Relaxed structures: P212121 ZnO2H2(001) on P3221 SiO2(10-11)

3 cells of ZnO2H2(001) on 2 of SiO2(10-11), with [010] along [1-210]; the film is strained by −3.6% and −4.3% in the plane and +4.9% along its normal. The learned potential PET-MAD placed the film on the substrate, for up to three pairs of terminations. DFT then relaxed up to 6 Å on each side of the interface, with the rest of the substrate held and the rest of the film rigid, and the same atoms of each slab alone.

The interface (60 H, 132 O, 36 Si and 30 Zn atoms), relaxed in r2SCAN+rVV10:
258
Lattice="4.874 0 0 0 13.6808 0 0 0 56" pbc="T T F"
O 3.217 0.142 7.442
O 0.78 6.982 7.442
O 3.18 5.485 7.589
O 0.743 12.325 7.589
Si 2.142 6.693 8.053
Si 4.579 13.533 8.053
O 1.702 3.316 8.174
O 4.139 10.157 8.174
Si 2.88 4.304 8.632
Si 0.443 11.144 8.632
O 0.51 1.047 8.787
O 2.947 7.887 8.787
Si 0.67 2.579 9.18
O 4.133 3.442 9.196
Si 3.107 9.419 9.18
O 1.696 10.282 9.196
O 1.983 5.482 9.631
O 4.42 12.323 9.631
O 1.455 2.608 10.629
O 3.892 9.449 10.629
O 3.413 0.697 11
Si 1.172 5.924 11.021
O 0.976 7.538 11
Si 3.609 12.764 11.021
O 4.59 5.261 11.222
O 2.153 12.101 11.222
Si 2.519 1.904 11.639
Si 0.082 8.745 11.639
O 3.544 3.045 12.218
O 2.13 5.372 12.197
O 1.107 9.886 12.218
O 4.567 12.213 12.197
Si 3.569 4.657 12.345
Si 1.132 11.497 12.345
O 1.675 1.264 12.855
O 4.112 8.105 12.855
O 4.112 5.041 13.813
O 1.675 11.881 13.813
Si 1.132 1.648 14.323
Si 3.569 8.488 14.323
O 1.107 3.26 14.45
O 3.544 10.1 14.45
O 4.529 1.033 14.518
O 2.092 7.874 14.518
Si 0.173 4.455 14.995
Si 2.61 11.295 14.995
O 2.092 1.036 15.471
O 1.107 5.65 15.54
O 4.529 7.876 15.471
O 3.544 12.49 15.54
Si 3.569 0.421 15.666
Si 1.132 7.262 15.666
O 4.112 3.869 16.176
O 1.675 10.709 16.176
O 4.112 0.805 17.134
O 1.675 7.645 17.134
Si 3.569 4.253 17.645
Si 1.132 11.093 17.645
O 2.092 3.638 17.84
O 3.544 5.864 17.771
O 4.529 10.478 17.84
O 1.107 12.705 17.771
Si 0.173 0.219 18.316
Si 2.61 7.059 18.316
O 4.529 3.641 18.793
O 2.092 10.481 18.793
O 1.107 1.414 18.861
O 3.544 8.255 18.861
Si 1.132 3.026 18.988
Si 3.569 9.866 18.988
O 1.675 6.474 19.498
O 4.112 13.314 19.498
O 1.675 3.41 20.456
O 4.112 10.25 20.456
Si 3.566 0.022 20.962
O 3.582 1.638 21.049
Si 1.172 6.865 20.988
O 1.119 8.477 21.116
O 4.578 6.259 21.244
O 2.071 13.142 21.176
Si 2.649 2.822 21.611
Si 0.192 9.694 21.629
O 3.593 4.008 22.141
O 2.143 6.249 22.124
O 4.505 13.068 22.111
O 1.144 10.883 22.151
Si 1.125 12.492 22.317
Si 3.603 5.608 22.355
O 1.795 2.217 22.849
O 4.059 9.208 22.784
O 1.614 12.857 23.8
O 4.076 5.878 23.872
O 1.956 8.692 24.221
Si 3.409 9.405 24.233
Si 1.288 2.602 24.326
O 4.71 1.944 24.548
O 1.183 4.2 24.453
O 3.223 10.94 24.674
Si 0.165 5.324 25.055
Si 2.414 12.29 25.099
O 4.379 8.623 25.27
Si 1.041 8.152 25.431
O 3.606 13.38 25.377
O 2.277 2.02 25.491
O 1.117 6.549 25.527
Si 3.711 1.278 25.604
O 4.255 4.753 26.341
O 1.491 12.138 26.381
O 1.562 8.74 26.847
H 2.429 9.311 27.02
O 4.314 1.316 27.147
H 3.634 10.966 27.342
O 3.506 10.053 27.617
Zn 0.685 13.247 27.661
H 4.382 2.097 27.761
Zn 0.408 4.57 27.85
H 2.679 5.317 27.92
H 2.758 0.841 28.172
Zn 0.172 9.151 28.264
O 2.078 4.985 28.607
O 2.022 0.561 28.736
H 2.353 10.043 28.692
O 4.474 3.254 29.023
O 4.468 12.554 29.086
O 4.221 7.64 29.192
O 1.665 9.726 29.346
H 0.289 2.94 29.67
H 0.042 7.325 29.811
H 0.25 12.283 29.771
H 1.758 1.735 29.858
H 1.775 6.23 29.889
Zn 2.917 3.855 30.045
H 1.568 11.007 30.12
Zn 2.913 13.065 30.085
Zn 2.757 8.369 30.234
O 1.644 2.462 30.528
O 1.548 6.865 30.596
O 1.585 11.813 30.724
O 3.2 0.219 31.842
O 3.191 4.676 31.786
O 3.137 9.278 31.91
Zn 1.945 1.644 32.307
Zn 1.995 6.142 32.345
Zn 1.956 10.79 32.329
H 3.082 3.975 32.48
H 3.052 13.181 32.506
H 4.535 0.746 32.609
H 4.567 5.297 32.593
H 3.031 8.606 32.63
H 4.537 9.865 32.617
O 0.365 1.068 33.234
O 0.365 5.628 33.234
O 0.365 10.189 33.234
O 2.806 2.771 33.673
O 2.806 7.331 33.673
O 2.806 11.891 33.673
H 2.114 3.072 34.311
H 0.642 4.389 34.289
H 2.114 7.632 34.311
H 0.642 8.949 34.289
H 2.114 12.193 34.311
H 0.642 13.51 34.289
Zn 4.411 2.22 34.588
Zn 4.411 6.781 34.588
Zn 4.411 11.341 34.588
O 0.75 3.697 34.996
O 0.75 8.257 34.996
O 0.75 12.818 34.996
O 4.217 1.418 36.35
O 4.217 5.978 36.35
O 4.217 10.539 36.35
Zn 0.575 4.505 36.747
Zn 0.575 9.065 36.747
Zn 0.575 13.625 36.747
H 4.392 2.115 37.044
H 4.392 6.675 37.044
H 4.392 11.235 37.044
H 2.876 0.852 37.058
H 2.876 5.412 37.058
H 2.876 9.972 37.058
O 2.176 0.495 37.669
O 2.176 5.056 37.669
O 2.176 9.616 37.669
O 4.613 3.346 38.097
O 4.613 7.906 38.097
O 4.613 12.466 38.097
H 1.912 1.722 38.718
H 0.433 3.044 38.734
H 1.912 6.282 38.718
H 0.433 7.605 38.734
H 1.912 10.843 38.718
H 0.433 12.165 38.734
Zn 3.009 3.895 39.014
Zn 3.009 8.455 39.014
Zn 3.009 13.015 39.014
O 1.799 2.415 39.422
O 1.799 6.976 39.422
O 1.799 11.536 39.422
O 3.2 0.143 40.774
O 3.2 4.703 40.774
O 3.2 9.264 40.774
Zn 1.97 1.617 41.179
Zn 1.97 6.177 41.179
Zn 1.97 10.738 41.179
H 4.54 0.713 41.478
H 3.026 4.008 41.47
H 4.54 5.273 41.478
H 3.026 8.568 41.47
H 4.54 9.834 41.478
H 3.026 13.128 41.47
O 0.365 1.068 42.092
O 0.365 5.628 42.092
O 0.365 10.189 42.092
O 2.806 2.771 42.531
O 2.806 7.331 42.531
O 2.806 11.891 42.531
H 0.642 4.389 43.147
H 0.642 8.949 43.147
H 0.642 13.51 43.147
H 2.106 3.101 43.153
H 2.106 7.662 43.153
H 2.106 12.222 43.153
Zn 4.41 2.222 43.435
Zn 4.41 6.782 43.435
Zn 4.41 11.342 43.435
O 0.761 3.696 43.854
O 0.761 8.256 43.854
O 0.761 12.817 43.854
O 4.202 1.406 45.182
O 4.202 5.966 45.182
O 4.202 10.526 45.182
Zn 0.569 4.528 45.606
Zn 0.569 9.088 45.606
Zn 0.569 13.648 45.606
H 4.391 2.107 45.861
H 4.391 6.668 45.861
H 4.391 11.228 45.861
H 2.842 0.834 45.988
H 2.842 5.394 45.988
H 2.842 9.954 45.988
O 2.147 0.473 46.59
O 2.147 5.033 46.59
O 2.147 9.593 46.59
O 4.615 3.316 46.926
O 4.615 7.876 46.926
O 4.615 12.436 46.926
H 0.428 3.026 47.637
Zn 2.873 3.53 47.557
H 0.428 7.586 47.637
Zn 2.873 8.09 47.557
H 0.428 12.146 47.637
Zn 2.873 12.65 47.557
H 1.676 1.747 48.393
H 1.676 6.307 48.393
H 1.676 10.867 48.393
O 1.576 2.693 48.549
O 1.576 7.253 48.549
O 1.576 11.813 48.549

The strained slab of P212121 ZnO2H2(001) alone (60 H, 60 O and 30 Zn atoms), relaxed in r2SCAN+rVV10:
150
Lattice="4.874 0 0 0 13.6808 0 0 0 35.84" pbc="T T F"
H 0.871 6.834 6.702
O 0.287 6.961 7.453
O 3.915 1.456 8.029
O 3.882 9.972 8.038
H 4.126 2.377 8.239
H 4.144 10.83 8.4
Zn 0.26 8.656 8.496
H 2.61 9.648 8.722
Zn 0.264 0.338 8.817
H 2.704 0.96 8.793
Zn 0.24 5.666 8.848
H 2.716 5.985 9.057
O 2.017 0.54 9.427
O 2.101 5.318 9.384
O 1.853 9.339 9.363
O 4.541 3.95 9.511
O 4.436 12.452 9.663
O 4.304 7.325 9.925
H 0.392 3.52 10.007
H 0.249 12.051 10.243
H 1.809 1.836 10.435
H 1.716 10.715 10.416
Zn 2.95 3.994 10.609
H 0.116 7.288 10.648
Zn 2.839 12.92 10.649
H 1.747 6.306 10.673
Zn 2.809 8.376 10.718
O 1.705 2.584 11.08
O 1.641 11.449 11.08
O 1.552 6.997 11.345
O 3.079 0.15 12.379
O 3.213 4.677 12.42
O 3.175 9.249 12.416
Zn 1.916 1.673 12.823
Zn 1.946 10.721 12.869
Zn 1.993 6.087 12.981
H 3.086 3.952 13.084
H 3.043 8.55 13.106
H 2.971 13.155 13.093
H 4.514 0.723 13.181
H 4.537 5.271 13.156
H 4.525 9.834 13.167
O 0.342 1.046 13.794
O 0.342 5.606 13.794
O 0.342 10.166 13.794
O 2.784 2.748 14.233
O 2.784 7.309 14.233
O 2.784 11.869 14.233
H 0.619 4.367 14.849
H 0.619 8.927 14.849
H 0.619 13.488 14.849
H 2.092 3.05 14.872
H 2.092 7.61 14.872
H 2.092 12.171 14.872
Zn 4.389 2.198 15.148
Zn 4.389 6.759 15.148
Zn 4.389 11.319 15.148
O 0.728 3.675 15.556
O 0.728 8.235 15.556
O 0.728 12.795 15.556
O 4.194 1.396 16.91
O 4.194 5.956 16.91
O 4.194 10.517 16.91
Zn 0.552 4.482 17.307
Zn 0.552 9.043 17.307
Zn 0.552 13.603 17.307
H 2.854 0.83 17.618
H 4.37 2.092 17.604
H 2.854 5.39 17.618
H 4.37 6.653 17.604
H 2.854 9.95 17.618
H 4.37 11.213 17.604
O 2.154 0.473 18.229
O 2.154 5.033 18.229
O 2.154 9.594 18.229
O 4.59 3.323 18.657
O 4.59 7.884 18.657
O 4.59 12.444 18.657
H 1.89 1.7 19.278
H 0.41 3.022 19.294
H 1.89 6.26 19.278
H 0.41 7.582 19.294
H 1.89 10.82 19.278
H 0.41 12.143 19.294
Zn 2.986 3.872 19.574
Zn 2.986 8.433 19.574
Zn 2.986 12.993 19.574
O 1.777 2.393 19.982
O 1.777 6.953 19.982
O 1.777 11.514 19.982
O 3.178 0.121 21.334
O 3.178 4.681 21.334
O 3.178 9.241 21.334
Zn 1.948 1.595 21.739
Zn 1.948 6.155 21.739
Zn 1.948 10.716 21.739
H 4.518 0.691 22.038
H 3.004 3.986 22.03
H 4.518 5.251 22.038
H 3.004 8.546 22.03
H 4.518 9.811 22.038
H 3.004 13.106 22.03
O 0.342 1.046 22.651
O 0.342 5.606 22.651
O 0.342 10.166 22.651
O 2.784 2.748 23.09
O 2.784 7.309 23.09
O 2.784 11.869 23.09
H 2.084 3.079 23.713
H 0.619 4.367 23.707
H 2.084 7.639 23.713
H 0.619 8.927 23.707
H 2.084 12.2 23.713
H 0.619 13.488 23.707
Zn 4.388 2.199 23.995
Zn 4.388 6.76 23.995
Zn 4.388 11.32 23.995
O 0.739 3.674 24.413
O 0.739 8.234 24.413
O 0.739 12.794 24.413
O 4.179 1.383 25.742
O 4.179 5.944 25.742
O 4.179 10.504 25.742
Zn 0.547 4.506 26.166
Zn 0.547 9.066 26.166
Zn 0.547 13.626 26.166
H 4.369 2.085 26.421
H 4.369 6.645 26.421
H 4.369 11.206 26.421
H 2.819 0.812 26.548
H 2.819 5.372 26.548
H 2.82 9.932 26.548
O 2.125 0.451 27.15
O 2.125 5.011 27.15
O 2.125 9.571 27.15
O 4.593 3.293 27.485
O 4.593 7.854 27.485
O 4.593 12.414 27.485
Zn 2.851 3.507 28.117
Zn 2.851 8.068 28.117
Zn 2.851 12.628 28.117
H 0.406 3.004 28.197
H 0.406 7.564 28.197
H 0.406 12.124 28.197
H 1.654 1.724 28.953
H 1.654 6.285 28.953
H 1.654 10.845 28.953
O 1.553 2.67 29.109
O 1.553 7.231 29.109
O 1.553 11.791 29.109

The interface (60 H, 132 O, 36 Si and 30 Zn atoms), relaxed in r2SCAN+rVV10:
258
Lattice="4.874 0 0 0 13.6808 0 0 0 56" pbc="T T F"
O 4.256 2.595 6.635
O 1.819 9.435 6.635
Si 3.633 3.105 7.928
Si 1.196 9.945 7.928
O 3.651 4.836 8.127
O 1.214 11.677 8.127
O 2.072 2.795 8.316
O 4.509 9.635 8.316
Si 3.029 5.871 9.09
Si 0.592 12.712 9.09
O 1.151 0.482 9.186
O 3.588 7.322 9.186
O 4.458 2.668 9.324
O 2.021 9.509 9.324
Si 1.095 2.146 9.377
Si 3.532 8.986 9.377
O 1.733 5.514 9.933
O 4.17 12.354 9.933
O 1.631 2.411 10.884
O 4.068 9.251 10.884
Si 1.123 5.906 11.407
Si 3.56 12.747 11.407
O 3.544 0.659 11.51
O 4.487 5.304 11.502
O 1.107 7.499 11.51
O 2.05 12.145 11.502
Si 2.595 1.862 12.036
Si 0.158 8.702 12.036
O 2.075 5.252 12.522
O 4.512 12.092 12.522
O 3.544 3.045 12.581
O 1.107 9.886 12.581
Si 3.569 4.657 12.708
Si 1.132 11.497 12.708
O 1.675 1.264 13.218
O 4.112 8.105 13.218
O 4.112 5.041 14.176
O 1.675 11.881 14.176
Si 1.132 1.648 14.686
Si 3.569 8.488 14.686
O 1.107 3.26 14.813
O 3.544 10.1 14.813
O 4.529 1.033 14.881
O 2.092 7.874 14.881
Si 0.173 4.455 15.358
Si 2.61 11.295 15.358
O 2.092 1.036 15.834
O 4.529 7.876 15.834
O 1.107 5.65 15.903
O 3.544 12.49 15.903
Si 3.569 0.421 16.029
Si 1.132 7.262 16.029
O 4.112 3.869 16.539
O 1.675 10.709 16.539
O 4.112 0.805 17.498
O 1.675 7.645 17.498
Si 3.569 4.253 18.008
Si 1.132 11.093 18.008
O 3.544 5.864 18.134
O 1.107 12.705 18.134
O 2.092 3.638 18.203
O 4.529 10.478 18.203
Si 0.173 0.219 18.679
Si 2.61 7.059 18.679
O 1.107 1.414 19.224
O 4.529 3.641 19.156
O 3.544 8.255 19.224
O 2.092 10.481 19.156
Si 1.132 3.026 19.351
Si 3.569 9.866 19.351
O 1.675 6.474 19.861
O 4.112 13.314 19.861
O 1.675 3.41 20.819
O 4.112 10.25 20.819
Si 3.611 0.027 21.347
O 3.581 1.644 21.421
Si 1.209 6.882 21.364
O 1.129 8.493 21.472
O 2.147 13.088 21.603
O 4.634 6.249 21.654
Si 2.652 2.839 21.968
Si 0.17 9.68 22.004
O 3.585 4.029 22.517
O 2.197 6.302 22.51
O 4.584 13.136 22.502
O 1.093 10.876 22.565
Si 1.166 12.483 22.738
Si 3.638 5.622 22.754
O 1.701 2.271 23.136
O 4.008 9.12 23.104
O 1.669 12.825 24.233
O 4.102 5.881 24.289
Si 3.357 9.427 24.543
Si 1.127 2.628 24.588
O 1.835 8.874 24.59
O 4.479 2.09 24.651
O 1.199 4.239 24.853
O 3.458 11.013 24.872
Si 0.282 5.437 25.437
Si 2.635 12.296 25.434
O 4.23 8.597 25.62
O 2.049 1.917 25.706
O 3.636 13.514 25.833
Si 3.599 1.455 25.869
Si 0.951 8.37 25.871
O 1.109 6.724 25.956
O 4.428 4.847 26.822
O 1.824 11.911 26.786
H 4.334 3.864 26.928
H 1.645 10.95 26.933
O 1.397 9.206 27.146
O 4.193 2.09 27.214
H 3.602 7.549 27.592
H 2.267 4.522 28.419
O 4.078 7.486 28.431
Zn 4.746 1.158 28.7
Zn 0.043 5.752 28.673
Zn 0.277 9.131 28.73
H 1.713 13.25 28.689
O 1.864 5.165 29.009
H 2.517 8.241 29.259
O 1.228 0.041 29.384
O 1.827 8.632 29.827
O 4.204 10.387 29.844
O 3.676 1.768 30.13
O 4.396 5.099 30.428
H 0.002 10.828 30.404
H 1.346 12.222 30.634
H 4.304 2.028 30.839
H 0.793 3.285 30.817
H 1.429 7.491 30.785
Zn 2.118 1.026 30.899
Zn 2.558 5.365 30.869
Zn 2.641 10.032 30.91
H 0.068 5.701 30.99
O 1.359 11.505 31.29
O 0.939 2.516 31.394
O 1.315 6.765 31.463
O 2.457 0.167 32.605
O 2.602 4.624 32.702
O 2.59 9.248 32.695
Zn 1.371 7.755 33.121
Zn 1.366 12.293 33.092
Zn 1.362 3.236 33.169
H 2.371 0.849 33.323
H 2.442 5.37 33.332
H 3.92 4.087 33.412
H 3.921 8.653 33.423
H 2.453 9.947 33.382
H 3.944 13.221 33.418
O 4.628 3.752 34.032
O 4.628 8.313 34.032
O 4.628 12.873 34.032
O 2.196 2.05 34.471
O 2.196 6.61 34.471
O 2.196 11.171 34.471
H 0.031 0.431 35.087
H 1.504 1.748 35.109
H 0.031 4.992 35.087
H 1.504 6.309 35.109
H 0.031 9.552 35.087
H 1.504 10.869 35.109
Zn 3.801 2.6 35.386
Zn 3.801 7.16 35.386
Zn 3.801 11.721 35.386
O 0.14 1.123 35.794
O 0.14 5.684 35.794
O 0.14 10.244 35.794
O 3.607 3.402 37.147
O 3.607 7.963 37.147
O 3.607 12.523 37.147
Zn 4.838 0.316 37.545
Zn 4.838 4.876 37.545
Zn 4.838 9.437 37.545
H 3.782 2.706 37.842
H 3.782 7.266 37.842
H 3.782 11.826 37.842
H 2.266 3.969 37.856
H 2.266 8.529 37.856
H 2.266 13.089 37.856
O 1.566 4.325 38.467
O 1.566 8.886 38.467
O 1.566 13.446 38.467
O 4.002 1.475 38.894
O 4.002 6.035 38.894
O 4.002 10.595 38.894
H 4.696 1.776 39.532
H 1.302 3.098 39.516
H 4.696 6.337 39.532
H 1.302 7.659 39.516
H 4.696 10.897 39.532
H 1.302 12.219 39.516
Zn 2.398 0.926 39.812
Zn 2.398 5.486 39.812
Zn 2.398 10.046 39.812
O 1.189 2.405 40.22
O 1.189 6.965 40.22
O 1.189 11.526 40.22
O 2.59 0.117 41.572
O 2.59 4.678 41.572
O 2.59 9.238 41.572
Zn 1.36 3.203 41.977
Zn 1.36 7.764 41.977
Zn 1.36 12.324 41.977
H 2.416 0.813 42.268
H 3.93 4.108 42.276
H 2.416 5.373 42.268
H 3.93 8.668 42.276
H 2.416 9.933 42.268
H 3.93 13.228 42.276
O 4.628 3.752 42.889
O 4.628 8.313 42.889
O 4.628 12.873 42.889
O 2.196 2.05 43.328
O 2.196 6.61 43.328
O 2.196 11.171 43.328
H 0.031 0.431 43.944
H 0.031 4.992 43.944
H 0.031 9.552 43.944
H 1.496 1.719 43.951
H 1.496 6.279 43.951
H 1.496 10.84 43.951
Zn 3.8 2.599 44.233
Zn 3.8 7.159 44.233
Zn 3.8 11.72 44.233
O 0.151 1.124 44.651
O 0.151 5.685 44.651
O 0.151 10.245 44.651
O 3.591 3.415 45.98
O 3.591 7.975 45.98
O 3.591 12.535 45.98
Zn 4.833 0.293 46.404
Zn 4.833 4.853 46.404
Zn 4.833 9.413 46.404
H 3.781 2.713 46.658
H 3.781 7.274 46.658
H 3.781 11.834 46.658
H 2.231 3.987 46.786
H 2.231 8.547 46.786
H 2.231 13.107 46.786
O 1.536 4.348 47.388
O 1.536 8.908 47.388
O 1.536 13.468 47.388
O 4.005 1.505 47.723
O 4.005 6.065 47.723
O 4.005 10.626 47.723
Zn 2.263 1.291 48.355
H 4.692 1.795 48.434
Zn 2.263 5.851 48.355
H 4.692 6.355 48.434
Zn 2.263 10.411 48.355
H 4.692 10.915 48.434
H 1.066 3.074 49.191
H 1.066 7.634 49.191
H 1.066 12.194 49.191
O 0.965 2.128 49.347
O 0.965 6.688 49.347
O 0.965 11.248 49.347
